Relaxed point defects in GaAlCo2 (Fm-3m)

Each is one defect in a periodic cell, named by the atoms that it adds and removes. Nearby atoms may have rearranged, and its site needn't be the most stable one. Unless it was free, the lattice is the bulk crystal's, which may come from another functional.

One interstitial H atom (Al4Co8Ga4H), relaxed in r2SCAN with the lattice free:
17
Lattice="-5.6533 0 0.0148 0 -5.6777 0 2.8122 2.8388 5.8426" pbc="T T T"
Co -4.221 -4.252 1.384
Co -1.405 -4.234 1.439
Co -4.221 -1.395 1.384
Co -1.405 -1.413 1.439
Ga 0.064 -2.823 2.819
Al 0.029 0.015 2.849
Al -2.837 -2.823 2.861
Ga -2.838 0.015 2.857
H -1.407 -2.823 4.333
Co 1.42 -1.404 4.326
Co -1.407 -1.312 4.333
Co -1.407 1.343 4.333
Co 1.42 1.435 4.326
Al 0.023 -2.823 5.805
Ga 2.776 -2.823 5.832
Al -2.843 0.015 5.817
Ga 0.024 0.015 5.81
